Relaxed structures: In0.625Ga0.375As/In0.375Ga0.625As0.3125Sb0.6875 on In0.625Al0.375As(001)

Each layer is strained to the substrate's lattice, and an alloy is one quasirandom cell.

A superlattice of the two layers (As30Ga22In26Sb18), relaxed in r2SCAN:
96
Lattice="8.3835 0 0 0 8.3835 0 0 0 36.7165" pbc="T T T"
In 0.011 4.206 0.674
In 0.005 8.374 0.693
Ga 4.174 4.25 0.794
In 4.183 8.319 0.823
As 6.207 4.226 2.148
As 2.171 4.227 2.194
As 2.057 8.365 2.319
As 6.324 8.364 2.288
In 6.255 2.146 3.735
In 2.126 2.142 3.792
In 6.274 6.248 3.79
In 2.109 6.254 3.846
As 8.355 2.21 5.277
As 8.356 6.18 5.333
As 4.219 2.099 5.373
As 4.219 6.291 5.395
Ga 4.228 0.007 6.725
In 8.332 0.017 6.726
Ga 4.223 4.189 6.712
Ga 8.34 4.179 6.721
As 2.093 4.187 7.964
As 2.197 0.004 8.067
As 6.276 4.187 8.131
As 6.171 0.004 8.239
Ga 6.244 2.131 9.544
In 2.127 6.251 9.544
Ga 6.243 6.251 9.542
In 2.126 2.132 9.551
As 8.276 2.096 10.918
As 8.277 6.287 10.915
As 4.289 2.197 11.026
As 4.288 6.182 11.033
In 4.236 0.004 12.47
Ga 4.239 4.182 12.458
In 8.339 4.192 12.472
In 8.336 8.383 12.469
As 2.212 4.181 13.845
As 6.171 4.182 13.948
As 2.098 0.007 13.965
As 6.284 0.008 14.062
In 2.142 2.133 15.486
In 2.165 6.248 15.453
In 6.23 6.253 15.524
In 6.251 2.13 15.558
As 0.023 6.179 16.941
As 0.023 2.197 17.023
As 4.178 6.288 17.135
As 4.178 2.089 17.151
Ga 0.005 4.227 18.394
In 0.018 8.343 18.416
Ga 4.202 4.19 18.474
Ga 4.178 8.378 18.495
Sb 2.073 4.245 19.961
Sb 6.326 4.237 19.99
Sb 2.168 8.319 20.134
Sb 6.222 8.317 20.102
Ga 2.127 6.212 21.641
In 2.037 2.162 21.744
Ga 6.273 6.24 21.655
In 6.37 2.121 21.767
Sb 4.189 6.142 23.239
Sb 0.019 6.266 23.173
As 0.026 2.129 23.363
Sb 4.19 2.207 23.429
In 0.1 0.053 24.899
In 4.105 8.316 24.921
In 0.005 4.154 24.991
Ga 4.194 4.222 25.028
As 2.211 4.192 26.466
As 6.179 4.173 26.468
As 2.11 0.021 26.572
Sb 6.288 0.009 26.567
Ga 2.141 6.269 27.825
Ga 2.212 2.139 27.905
Ga 6.252 6.154 27.898
Ga 6.165 2.218 27.985
Sb 0.023 6.171 29.322
As 4.171 2.13 29.442
Sb 0.016 2.213 29.364
Sb 4.178 6.282 29.457
Ga 4.194 0.118 30.892
Ga 4.165 4.1 30.926
Ga 0.035 4.218 30.999
In 8.372 8.36 30.963
Sb 2.114 4.207 32.532
Sb 6.278 4.21 32.474
Sb 2.206 8.358 32.575
Sb 6.169 8.362 32.59
Ga 6.21 6.245 34.096
Ga 2.175 6.265 34.11
In 2.035 2.105 34.308
In 6.347 2.134 34.297
Sb 0 6.298 35.557
Sb 4.192 6.197 35.763
As 8.381 2.091 35.891
Sb 4.191 2.183 35.991
